Relaxed structures from a DFT study of Cl on O's site in amorphous In-Ga oxide (In:Ga = 1:1)

They can include metastable forms and reference structures, such as a clean host or a free molecule. Learned potentials proposed many of the starting structures, and made any amorphous part.

A periodic cell (ClGa36In36O107, charge +1), relaxed in r2SCAN:
180
Lattice="13.2129 0 0 0 13.2129 0 0 0 13.2129" pbc="T T T"
O 11.837 11.632 0.03
O 2.748 7.897 0.06
O 1.94 11.028 0.132
O 5.774 0.183 0.176
Ga 13.154 5.203 0.214
In 8.091 8.419 0.183
O 12.867 3.415 0.27
O 8.878 12.118 0.271
In 4.697 2.108 0.48
Ga 12.611 0.026 0.626
O 2.776 0.928 0.639
O 6.308 3.649 0.587
O 9.974 7.583 0.826
O 11.147 1.175 0.889
Ga 2.829 6.301 0.937
In 13.154 10.215 0.983
In 10.008 5.517 1.241
O 6.684 7.228 1.18
In 3.139 9.61 1.178
O 1.199 5.696 1.518
Ga 2.359 12.498 1.524
O 3.497 3.502 1.6
Ga 6.769 0.229 1.709
O 8.29 1.382 1.737
O 4.439 6.031 1.897
O 8.746 9.628 1.891
O 0.489 12.182 1.925
Ga 8.95 11.432 1.953
O 0.185 1.401 2.097
In 11.893 2.841 2.097
O 3.799 11.493 2.103
O 1.323 9.274 2.328
In 2.033 2.302 2.382
In 7.382 3.262 2.387
O 8.322 5.105 2.364
Ga 10.181 8.585 2.41
O 5.626 1.471 2.519
O 11.499 4.864 2.531
O 11.7 9.584 2.538
Ga 5.544 7.446 2.61
O 4.485 8.884 2.561
O 7.384 12.129 2.823
O 10.262 12.227 2.999
Ga 4.2 4.405 3.088
O 2.483 0.383 3.34
Ga 1.058 5.293 3.323
In 9.346 0.793 3.643
O 0.647 3.53 3.599
O 9.906 7.237 3.588
In 4.835 10.642 3.639
O 5.939 4.202 3.678
In 0.346 0.208 3.804
O 10.946 2.108 3.819
O 2.829 5.412 3.908
In 8.118 6.195 4.129
In 0.631 8.608 4.128
In 4.424 0.925 4.152
O 3.485 2.812 4.166
O 0.094 6.55 4.198
O 8.369 2.675 4.253
O 6.275 7.151 4.264
In 11.277 10.77 4.255
O 6.58 9.83 4.368
In 11.341 5.99 4.518
O 9.375 10.407 4.894
In 7.531 11.569 5.023
O 12.759 11.99 5.006
O 5.287 12.445 5.016
O 2.475 7.723 5.066
Ga 10.225 3.187 5.182
O 9.546 4.985 5.17
O 12.018 8.928 5.192
In 6.819 3.423 5.434
O 8.582 0.042 5.477
Ga 0.356 3.205 5.534
O 4.114 10.184 5.538
O 0.283 1.375 5.577
O 11.948 4.166 5.596
Ga 2.761 6.025 5.726
Ga 6.477 8.524 5.679
O 1.228 9.98 5.736
Ga 3.662 3.353 5.933
O 5.151 2.166 6.048
O 8.286 7.84 5.985
O 1.928 4.078 6.141
Ga 2.794 9.135 6.143
O 4.364 5.072 6.305
O 7.212 5.294 6.343
Ga 9.043 9.485 6.414
Ga 0.73 11.572 6.425
O 10.397 1.915 6.603
Ga 4.345 11.742 6.569
O 11.148 6.704 6.771
O 7.423 10.287 6.846
O 2.466 12.301 6.757
O 7.564 2.268 7.004
Ga 11.866 8.425 6.954
O 5.443 7.783 7.097
Ga 8.951 0.735 7.217
In 9.046 6.276 7.194
Ga 5.737 5.946 7.256
In 12.244 1.078 7.354
O 2.148 6.276 7.469
O 10.495 9.608 7.539
Ga 6.005 1.267 7.648
O 4.57 0.1 7.737
O 13.172 3.092 7.676
In 11.728 4.653 7.746
O 13.069 12.369 7.799
O 2.894 8.813 7.927
O 9.725 4.511 8.017
O 4.87 10.798 8.076
O 10.284 12.833 8.124
O 7.298 13.114 8.076
O 13.141 8.684 8.217
Ga 2.833 0.053 8.283
Cl 3.199 2.509 8.266
In 1.6 4.433 8.373
Ga 1.464 7.68 8.418
In 8.044 3.476 8.638
Ga 4.623 9.048 8.617
Ga 10.35 11.091 8.729
O 13.201 5.676 8.819
In 6.839 11.107 8.795
O 6.215 5.097 8.887
O 8.293 6.999 9.033
O 8.997 1.668 9.114
O 6.175 2.238 9.325
O 8.772 10.544 9.495
O 12.194 1.081 9.606
O 6.247 9.111 9.612
O 1.826 0.249 9.698
Ga 10.419 0.904 9.96
O 3.119 4.936 9.98
In 13.206 12.435 9.985
In 4.94 3.772 10.124
O 11.556 10.969 10.149
In 7.485 0.654 10.302
Ga 7.474 5.903 10.346
O 1.332 7.572 10.252
In 8.371 8.677 10.373
O 3.783 9.115 10.416
O 1.057 10.702 10.371
O 8.532 4.273 10.527
In 12.92 9.138 10.464
O 11.768 4.338 10.64
Ga 12.795 5.95 10.602
O 11.673 7.41 10.657
O 6.42 12.175 10.662
O 1.397 2.819 11.014
O 9.51 12.968 11.073
In 3.089 7.18 11.273
Ga 10.16 4.006 11.391
Ga 5.519 9.085 11.437
In 2.799 10.773 11.398
O 3.708 12.658 11.415
O 10.547 2.158 11.49
O 6.283 4.737 11.479
In 12.659 2.431 11.562
Ga 2.428 4.206 11.605
In 2.369 1.021 11.669
O 8.081 6.949 11.729
O 5.16 7.269 11.691
O 3.931 2.702 11.757
O 0.921 5.463 11.855
O 9.869 9.142 11.923
O 7.711 1.806 12.033
O 7.197 9.602 12.014
In 10.206 11.185 12.006
Ga 5.332 12.113 12.139
O 0.249 0.486 12.16
Ga 7.551 3.595 12.323
Ga 11.177 7.819 12.475
O 12.678 8.9 12.637
O 4.662 10.398 12.575
O 3.461 5.366 12.659
In 9.399 0.947 13.037
O 9.246 4.111 13.029
O 11.58 5.995 12.99
In 5.639 5.842 13.174

A periodic cell (ClGa36In36O107, charge +1), relaxed in HSE06:
180
Lattice="13.2129 0 0 0 13.2129 0 0 0 13.2129" pbc="T T T"
O 11.829 11.637 0.034
O 2.748 7.902 0.116
O 5.767 0.202 0.172
Ga 13.172 5.193 0.218
In 8.094 8.402 0.164
O 1.947 11.002 0.163
O 12.852 3.418 0.291
O 8.88 12.092 0.282
In 4.682 2.11 0.472
Ga 12.605 0.028 0.625
O 2.776 0.931 0.643
O 6.3 3.621 0.586
O 9.954 7.564 0.83
O 11.138 1.172 0.904
Ga 2.838 6.274 0.928
In 13.13 10.229 1
O 6.692 7.19 1.131
In 10.024 5.498 1.217
In 3.092 9.599 1.263
O 1.22 5.673 1.522
Ga 2.362 12.501 1.518
O 3.493 3.497 1.61
Ga 6.738 0.206 1.72
O 8.269 1.338 1.76
O 4.446 6.021 1.879
O 8.7 9.595 1.889
O 0.492 12.202 1.91
Ga 8.889 11.401 1.963
O 0.183 1.412 2.127
In 11.89 2.833 2.106
O 3.774 11.482 2.129
O 8.344 5.043 2.327
In 2.032 2.301 2.381
In 7.362 3.227 2.384
Ga 10.144 8.573 2.412
O 1.279 9.295 2.377
O 5.612 1.463 2.518
O 11.474 4.841 2.54
Ga 5.559 7.434 2.55
O 4.56 8.912 2.539
O 11.641 9.602 2.51
O 7.279 12.045 2.804
O 10.185 12.217 3.009
Ga 4.208 4.395 3.091
O 2.489 0.403 3.342
Ga 1.085 5.297 3.331
In 9.349 0.804 3.643
O 0.674 3.539 3.606
O 9.903 7.215 3.587
In 4.892 10.673 3.624
O 5.945 4.184 3.68
In 0.373 0.209 3.807
O 10.932 2.111 3.818
O 2.851 5.417 3.92
In 4.424 0.937 4.149
In 8.156 6.114 4.072
O 8.358 2.677 4.247
O 3.501 2.815 4.178
O 0.099 6.549 4.185
O 6.35 7.115 4.173
In 0.633 8.603 4.177
In 11.267 10.771 4.228
In 11.351 5.979 4.496
O 6.531 9.838 4.53
O 9.373 10.363 4.834
O 12.807 11.939 4.94
O 5.306 12.484 5.009
O 2.503 7.739 5.056
In 7.561 11.575 5.057
Ga 10.235 3.179 5.188
O 9.56 4.975 5.167
O 12.006 8.924 5.178
In 6.828 3.414 5.439
O 3.941 10.327 5.428
O 8.596 0.059 5.468
Ga 0.364 3.203 5.528
O 0.257 1.376 5.567
O 11.955 4.168 5.581
Ga 6.495 8.372 5.61
Ga 2.767 6.042 5.732
Ga 3.668 3.367 5.938
O 1.16 9.905 5.868
O 8.291 7.87 6.021
O 5.159 2.193 6.069
O 1.932 4.073 6.141
Ga 2.804 9.157 6.133
O 4.348 5.085 6.337
O 7.217 5.292 6.33
Ga 9.064 9.514 6.404
Ga 0.727 11.57 6.411
Ga 4.332 11.779 6.534
O 10.399 1.911 6.612
O 11.153 6.71 6.758
O 2.442 12.328 6.758
Ga 11.88 8.435 6.949
O 7.626 10.51 6.92
O 7.57 2.278 7.012
O 5.471 7.754 7.052
Ga 8.946 0.725 7.225
In 9.052 6.288 7.186
Ga 5.75 5.928 7.268
In 12.249 1.111 7.361
O 2.057 6.287 7.432
O 10.518 9.621 7.525
O 4.558 0.106 7.734
Ga 5.995 1.283 7.663
O 13.163 3.107 7.654
In 11.737 4.685 7.703
O 13.042 12.387 7.757
O 2.951 8.777 7.904
O 9.743 4.532 8.007
O 4.947 10.783 7.965
O 7.293 13.161 8.106
Cl 3.164 2.492 8.245
O 13.129 8.653 8.247
O 10.252 12.82 8.158
Ga 2.819 0.085 8.269
In 1.591 4.442 8.354
Ga 1.484 7.707 8.42
In 8.083 3.467 8.623
Ga 4.632 9.1 8.628
Ga 10.333 11.071 8.739
In 6.872 11.137 8.802
O 6.229 5.101 8.894
O 13.181 5.627 8.858
O 8.312 7.001 9.024
O 9.013 1.673 9.134
O 6.171 2.254 9.328
O 12.194 1.051 9.598
O 6.242 9.142 9.605
O 8.785 10.531 9.555
O 1.821 0.229 9.698
O 3.12 4.879 9.93
In 13.207 12.407 9.918
Ga 10.423 0.86 9.957
In 4.947 3.769 10.125
O 11.565 10.96 10.14
O 1.371 7.592 10.248
In 7.492 0.68 10.303
Ga 7.498 5.887 10.319
In 8.368 8.668 10.377
O 3.78 9.179 10.415
O 1.055 10.703 10.401
O 8.53 4.259 10.505
In 12.931 9.132 10.479
Ga 12.763 5.915 10.626
O 6.409 12.214 10.646
O 11.759 4.316 10.717
O 11.7 7.408 10.692
O 1.385 2.814 11.051
O 9.513 12.95 11.092
In 3.078 7.265 11.317
Ga 10.134 3.941 11.379
Ga 5.521 9.125 11.436
In 2.792 10.801 11.435
O 3.684 12.68 11.435
O 10.559 2.116 11.497
O 6.292 4.73 11.48
In 12.655 2.423 11.597
Ga 2.429 4.217 11.568
In 2.346 1.03 11.672
O 8.053 6.953 11.699
O 5.128 7.315 11.695
O 3.928 2.715 11.757
O 0.921 5.46 11.853
O 9.876 9.131 11.939
O 7.744 1.805 12.037
O 7.208 9.588 12.01
In 10.209 11.169 12.01
Ga 5.324 12.147 12.124
O 0.251 0.508 12.192
Ga 7.542 3.585 12.341
Ga 11.195 7.829 12.499
O 3.459 5.392 12.62
O 4.679 10.439 12.555
O 12.683 8.923 12.65
In 9.399 0.905 13.048
O 9.239 4.119 13.006
O 11.619 6.03 13.042
In 5.627 5.855 13.125

A periodic cell (ClGa36In36O107, charge -1), relaxed in r2SCAN:
180
Lattice="13.2129 0 0 0 13.2129 0 0 0 13.2129" pbc="T T T"
O 5.782 0.247 0.143
In 5.645 5.852 0.116
O 2.702 7.883 0.094
O 1.979 10.999 0.099
In 8.024 8.447 0.223
O 8.979 12.165 0.247
Ga 13.185 5.318 0.334
O 12.997 3.509 0.38
In 4.637 2.115 0.499
Ga 12.704 0.13 0.556
O 2.787 0.936 0.634
O 6.312 3.594 0.679
O 11.233 1.302 0.775
O 9.921 7.633 0.77
Ga 2.85 6.317 1.025
In 13.176 10.277 0.957
In 10.024 5.561 1.199
In 3.12 9.585 1.19
O 6.715 7.248 1.354
Ga 2.424 12.493 1.472
O 3.475 3.501 1.641
O 1.212 5.788 1.643
Ga 6.78 0.262 1.676
O 8.3 1.419 1.748
O 0.537 12.21 1.83
O 8.735 9.69 1.887
Ga 9.004 11.49 1.931
O 4.437 6.028 2.001
O 0.162 1.392 2.118
O 3.828 11.438 2.097
In 11.929 2.896 2.156
O 8.353 5.091 2.333
Ga 10.183 8.639 2.33
In 2.034 2.244 2.385
O 1.307 9.309 2.367
O 11.657 9.678 2.432
O 5.627 1.448 2.535
In 7.353 3.266 2.505
O 11.504 4.938 2.517
Ga 5.491 7.427 2.746
O 4.364 8.813 2.66
O 7.424 12.168 2.778
O 10.278 12.292 3.029
Ga 4.138 4.298 3.195
O 2.494 0.27 3.315
Ga 1.067 5.261 3.418
O 9.939 7.301 3.524
O 0.577 3.507 3.613
In 9.254 0.831 3.684
O 10.73 2.27 3.724
O 5.888 4.232 3.704
In 4.71 10.57 3.739
In 0.394 0.119 3.759
O 2.818 5.309 3.979
In 8.145 6.315 4.004
In 4.466 0.825 4.145
O 3.379 2.653 4.135
In 0.737 8.529 4.172
In 11.266 10.748 4.219
O 0.089 6.528 4.26
O 6.544 9.764 4.309
O 8.195 2.753 4.393
O 6.272 7.105 4.377
In 11.316 6.017 4.503
O 9.364 10.393 4.874
In 7.476 11.509 4.946
O 12.911 11.792 4.855
O 5.244 12.319 5.034
O 12.042 8.922 5.136
Ga 10.017 3.266 5.16
O 9.434 5.116 5.184
O 2.554 7.523 5.17
O 8.433 0.017 5.42
O 0.016 1.341 5.46
Ga 0.228 3.179 5.561
In 6.48 3.553 5.585
O 11.834 4.178 5.558
O 4.178 10.051 5.681
Ga 2.926 5.777 5.835
Ga 6.472 8.574 5.754
O 1.294 9.763 5.819
O 5.038 2.047 6.006
Ga 3.046 2.424 6.006
O 8.291 7.808 5.976
O 1.909 3.945 6.159
Ga 2.879 8.931 6.237
O 4.593 5.085 6.328
Ga 0.782 11.412 6.345
Ga 9.049 9.463 6.396
O 10.243 1.915 6.483
O 2.446 12.182 6.614
O 11.186 6.718 6.739
Ga 4.289 11.699 6.693
O 7.395 10.229 6.811
O 7.254 5.047 6.927
Ga 11.914 8.437 6.909
O 7.45 2.217 6.971
Ga 8.834 0.723 7.146
In 12.028 0.942 7.211
In 9.071 6.28 7.226
O 5.503 7.844 7.196
Ga 5.704 6.001 7.455
O 10.516 9.584 7.498
Ga 2.611 0.565 7.643
O 13.113 3.072 7.607
O 2.213 6.09 7.555
O 12.986 12.234 7.609
O 4.469 0.109 7.749
Ga 5.915 1.254 7.651
In 11.794 4.734 7.691
O 10.242 12.759 7.798
O 9.834 4.519 8.03
O 2.931 8.647 8.028
O 7.252 13.114 8.095
O 13.183 8.595 8.196
O 4.88 10.764 8.17
In 8.086 3.494 8.506
In 1.575 4.267 8.451
Ga 1.464 7.5 8.46
Cl 3.582 2.867 8.588
Ga 10.377 11.127 8.627
Ga 4.661 9.002 8.681
In 6.843 11.123 8.814
O 0.046 5.655 8.872
O 9.047 1.663 9.041
O 8.415 7.072 9.063
O 5.992 5.545 9.235
O 1.847 0.419 9.337
O 12.157 1.004 9.403
O 6.262 2.358 9.354
O 8.803 10.595 9.435
O 6.289 9.125 9.69
In 0.114 12.463 9.696
Ga 10.465 1.037 9.995
O 11.604 11.022 10.031
O 3.163 5.207 10.199
In 7.501 0.745 10.261
In 5.01 3.968 10.274
O 1.291 7.574 10.31
O 1.096 10.758 10.311
O 8.51 4.336 10.41
Ga 7.498 5.994 10.365
In 8.427 8.75 10.394
In 12.943 9.191 10.406
O 3.811 9.078 10.472
Ga 12.896 6.053 10.657
O 11.692 7.457 10.66
O 6.455 12.253 10.665
O 1.37 3.016 10.806
O 11.815 4.463 10.774
O 9.564 13.04 11.039
In 2.379 1.127 11.344
Ga 10.122 4.093 11.27
In 3.131 7.155 11.309
O 10.614 2.264 11.431
In 2.827 10.792 11.359
O 3.658 12.717 11.386
Ga 5.551 9.123 11.5
In 12.709 2.621 11.68
Ga 2.441 4.285 11.669
O 6.379 4.795 11.657
O 8.123 7.032 11.745
O 3.87 2.759 11.786
O 5.177 7.357 11.933
O 9.926 9.243 11.887
In 10.309 11.268 11.934
O 7.799 1.849 12.03
O 0.954 5.524 11.975
O 0.344 0.697 12.116
O 7.232 9.68 12.06
Ga 5.312 12.204 12.089
Ga 7.569 3.601 12.443
Ga 11.19 7.903 12.454
O 4.683 10.491 12.54
O 12.689 8.995 12.6
O 3.508 5.339 12.812
In 9.451 0.986 13.038
O 9.283 4.192 12.955
O 11.647 6.133 13.079
O 11.931 11.75 13.149

A periodic cell (ClGa36In36O107, charge -1), relaxed in HSE06:
180
Lattice="13.2129 0 0 0 13.2129 0 0 0 13.2129" pbc="T T T"
O 5.782 0.284 0.123
In 5.639 5.876 0.085
O 2.714 7.859 0.127
O 1.987 10.964 0.13
In 7.999 8.445 0.212
O 9.025 12.154 0.245
O 13.006 3.552 0.435
Ga 0.004 5.352 0.359
In 4.608 2.119 0.502
Ga 12.736 0.174 0.554
O 2.816 0.928 0.728
O 6.309 3.552 0.688
O 9.882 7.634 0.749
O 11.246 1.332 0.77
Ga 2.874 6.283 1.04
In 13.152 10.312 0.964
In 10.027 5.568 1.199
O 6.696 7.248 1.325
In 3.036 9.538 1.272
Ga 2.434 12.482 1.503
Ga 6.756 0.268 1.674
O 3.466 3.497 1.664
O 1.24 5.786 1.676
O 8.287 1.406 1.756
O 0.547 12.228 1.824
O 8.703 9.678 1.88
Ga 8.972 11.477 1.924
O 4.458 6.009 2.009
O 0.167 1.399 2.14
O 3.788 11.386 2.132
In 11.938 2.899 2.183
O 8.346 5.085 2.317
Ga 10.153 8.634 2.31
In 2.05 2.221 2.412
O 1.235 9.298 2.396
O 11.601 9.706 2.4
In 7.346 3.265 2.511
O 11.45 4.908 2.543
O 5.611 1.43 2.55
Ga 5.499 7.416 2.737
O 4.356 8.79 2.681
O 7.381 12.139 2.741
O 10.23 12.281 3.035
Ga 4.147 4.288 3.208
O 2.488 0.256 3.367
Ga 1.092 5.246 3.444
O 9.945 7.29 3.503
O 0.587 3.499 3.634
In 9.246 0.829 3.672
O 10.722 2.249 3.721
O 5.891 4.208 3.725
In 4.715 10.552 3.746
In 0.4 0.121 3.763
O 2.836 5.297 4.007
In 8.166 6.296 3.988
O 3.392 2.638 4.146
In 4.468 0.818 4.161
O 0.076 6.51 4.247
In 0.722 8.501 4.202
In 11.256 10.742 4.2
O 6.535 9.76 4.326
O 8.199 2.759 4.386
O 6.318 7.106 4.35
In 11.311 5.995 4.484
O 12.919 11.768 4.803
O 9.369 10.392 4.875
In 7.484 11.494 4.928
O 5.231 12.31 5.028
Ga 10.017 3.256 5.148
O 12.043 8.931 5.138
O 9.437 5.112 5.175
O 2.524 7.5 5.196
O 8.385 0.025 5.381
O 13.2 1.321 5.467
O 11.824 4.164 5.544
Ga 0.216 3.156 5.576
In 6.506 3.541 5.592
O 4.142 10.058 5.669
Ga 6.503 8.556 5.753
O 1.289 9.737 5.829
Ga 2.917 5.764 5.867
O 5.05 2.064 6.023
Ga 3.067 2.442 6.012
O 8.31 7.81 5.981
O 1.904 3.928 6.158
Ga 2.88 8.916 6.237
Ga 0.79 11.4 6.292
O 4.583 5.102 6.364
Ga 9.055 9.467 6.396
O 10.222 1.894 6.464
O 2.438 12.181 6.604
O 11.187 6.713 6.725
Ga 4.282 11.7 6.677
O 7.408 10.239 6.798
O 7.259 5.04 6.924
Ga 11.914 8.431 6.909
O 7.459 2.215 6.981
Ga 8.814 0.698 7.116
In 11.97 0.875 7.166
In 9.071 6.281 7.226
O 5.529 7.845 7.191
Ga 5.721 6.004 7.462
O 10.516 9.568 7.496
O 12.961 12.182 7.544
Ga 2.616 0.574 7.606
O 13.091 3.087 7.591
O 2.149 6.052 7.567
O 4.466 0.113 7.734
Ga 5.912 1.262 7.663
In 11.793 4.754 7.653
O 10.213 12.701 7.702
O 9.844 4.523 8.011
O 2.954 8.598 8.019
O 4.889 10.766 8.144
O 7.25 13.122 8.085
O 13.18 8.563 8.203
In 1.522 4.225 8.446
In 8.124 3.473 8.498
Ga 1.47 7.487 8.472
Cl 3.568 2.891 8.617
Ga 10.366 11.115 8.611
Ga 4.658 9.02 8.685
In 6.841 11.138 8.798
O 0.011 5.608 8.907
O 9.072 1.642 9.046
O 8.44 7.09 9.055
O 6.025 5.548 9.238
O 1.821 0.419 9.287
O 12.136 0.917 9.323
O 6.271 2.363 9.354
O 8.789 10.593 9.412
In 0.123 12.409 9.592
O 6.278 9.153 9.687
Ga 10.496 1.047 10.016
O 11.61 11.009 9.997
O 3.229 5.251 10.231
In 7.528 0.764 10.257
In 5.033 3.989 10.273
Ga 7.535 5.995 10.344
O 1.295 7.564 10.319
O 1.097 10.763 10.33
O 8.532 4.344 10.378
In 8.421 8.768 10.395
In 12.952 9.191 10.412
O 3.792 9.098 10.473
O 6.442 12.307 10.632
Ga 12.913 6.061 10.678
O 11.721 7.466 10.696
O 1.356 3.071 10.76
O 11.815 4.51 10.903
O 9.605 13.041 11.051
In 2.352 1.167 11.246
Ga 10.113 4.08 11.276
In 3.14 7.181 11.325
O 10.668 2.275 11.417
In 2.821 10.81 11.396
O 3.608 12.757 11.396
Ga 5.546 9.16 11.491
Ga 2.467 4.304 11.649
O 6.399 4.781 11.673
O 8.106 7.053 11.72
In 12.735 2.697 11.751
O 3.839 2.76 11.782
O 5.166 7.397 11.942
O 9.94 9.264 11.866
In 10.357 11.273 11.935
O 7.867 1.859 12.019
O 0.977 5.525 11.995
Ga 5.292 12.269 12.048
O 7.237 9.678 12.052
O 0.391 0.806 12.162
Ga 7.567 3.586 12.482
Ga 11.197 7.932 12.469
O 4.703 10.557 12.479
O 12.674 9.052 12.6
O 3.534 5.329 12.827
O 9.277 4.215 12.95
In 9.473 0.963 13.052
O 11.971 11.802 13.124
O 11.695 6.215 13.185
